Relaxed structures: Re(0001) on Y2SiO5(001) (X2 oxyorthosilicate structure)

The metal film is strained to fit the substrate, and the learned potential PET-MAD placed it. DFT then relaxed the substrate's upper half and the film's two nearest planes, with the rest of the film rigid.

The substrate's slab alone (40 O, 8 Si and 16 Y atoms), relaxed in r2SCAN+rVV10:
64
Lattice="-5.1204 -6.0694 0 10.7612 -6.0694 0 0 0 27.6971" pbc="T T F"
O 1.814 -6.316 5.5
O 9.755 -6.316 5.5
Y 4.06 -7.128 5.669
Y 1.24 -1.059 5.669
O 4.985 -9.04 5.752
O 2.164 -2.97 5.752
O -3.149 -5.138 6.25
O 4.791 -5.138 6.25
Y 3.616 -10.495 6.514
O -0.164 -7.99 6.462
O 7.777 -7.99 6.462
Y 0.795 -4.426 6.514
Si 1.278 -7.388 6.63
Si 9.219 -7.388 6.63
O 2.528 -8.464 6.711
O -0.293 -2.395 6.711
Y 6.379 -9.077 7.683
Si -2.506 -5.522 7.696
Si 5.435 -5.522 7.696
Y 3.559 -3.008 7.683
O -2.897 -7.14 7.769
O 5.044 -7.14 7.769
O -0.93 -5.231 7.825
O 7.011 -5.231 7.825
O 1.5 -6.542 8.027
O 9.441 -6.542 8.027
O 4.325 -9.807 8.432
O 1.505 -3.737 8.432
O -3.4 -4.798 8.832
O 4.541 -4.798 8.832
Y 3.204 -7.774 9.018
Y 0.383 -1.705 9.018
Y 0.479 -5.25 9.632
Y 8.42 -5.25 9.632
O -0.974 -8.387 9.757
O 6.967 -8.387 9.757
O 2.138 -9.334 10.244
O -0.683 -3.265 10.244
O 2.153 -6.521 10.629
O 10.094 -6.521 10.629
O 4.574 -7.855 10.864
Si -1.778 -7.601 10.92
Si 6.163 -7.601 10.92
O -1.372 -5.986 10.855
O 6.569 -5.986 10.855
O 1.754 -1.785 10.864
Y -2.737 -4.023 10.982
Y 5.204 -4.023 10.982
Si 5.205 -11.775 12.038
O 3.961 -10.69 11.966
Si 2.385 -5.705 12.038
O 1.14 -4.621 11.966
Y 2.85 -8.681 12.167
O -4.109 -5.124 12.223
O 3.832 -5.124 12.223
Y 0.029 -2.611 12.167
O -1.059 -8.02 12.324
O 6.882 -8.02 12.324
O -1.325 -4.092 12.905
O 6.616 -4.092 12.905
Y -0.396 -6.001 12.951
Y 7.545 -6.001 12.951
O 1.839 -6.786 13.157
O 9.78 -6.786 13.157

The strained film alone (60 Re atoms), relaxed in r2SCAN+rVV10:
60
Lattice="-5.1204 -6.0694 0 10.7612 -6.0694 0 0 0 27.6971" pbc="T T F"
Re 4.934 -9.262 15.323
Re 2.099 -8.857 15.323
Re -0.736 -8.453 15.323
Re 6.641 -7.239 15.323
Re 3.806 -6.834 15.323
Re 0.971 -6.43 15.323
Re -1.864 -6.025 15.323
Re -4.699 -5.62 15.323
Re 8.348 -5.216 15.323
Re 5.513 -4.811 15.323
Re 2.678 -4.406 15.323
Re -0.157 -4.002 15.323
Re -2.992 -3.597 15.323
Re 1.55 -1.979 15.323
Re -1.285 -1.574 15.323
Re 6.249 -10.17 17.435
Re 3.414 -9.766 17.435
Re 7.956 -8.147 17.435
Re 5.121 -7.743 17.435
Re 2.286 -7.338 17.435
Re -0.549 -6.933 17.435
Re -3.384 -6.529 17.435
Re 9.663 -6.124 17.435
Re 6.828 -5.719 17.435
Re 3.993 -5.315 17.435
Re 1.158 -4.91 17.435
Re -1.677 -4.505 17.435
Re 5.7 -3.292 17.435
Re 2.865 -2.887 17.435
Re 0.03 -2.482 17.435
Re 4.926 -9.28 19.738
Re 2.091 -8.875 19.738
Re -0.744 -8.471 19.738
Re 6.633 -7.257 19.738
Re 3.798 -6.852 19.738
Re 0.963 -6.447 19.738
Re -1.872 -6.043 19.738
Re -4.707 -5.638 19.738
Re 8.339 -5.234 19.738
Re 5.505 -4.829 19.738
Re 2.67 -4.424 19.738
Re -0.165 -4.02 19.738
Re -3 -3.615 19.738
Re 1.541 -1.997 19.738
Re -1.294 -1.592 19.738
Re 6.247 -10.224 21.963
Re 3.412 -9.819 21.963
Re 7.954 -8.201 21.963
Re 5.119 -7.796 21.963
Re 2.284 -7.392 21.963
Re -0.551 -6.987 21.963
Re -3.386 -6.582 21.963
Re 9.661 -6.178 21.963
Re 6.826 -5.773 21.963
Re 3.991 -5.369 21.963
Re 1.156 -4.964 21.963
Re -1.679 -4.559 21.963
Re 5.697 -3.345 21.963
Re 2.863 -2.941 21.963
Re 0.028 -2.536 21.963
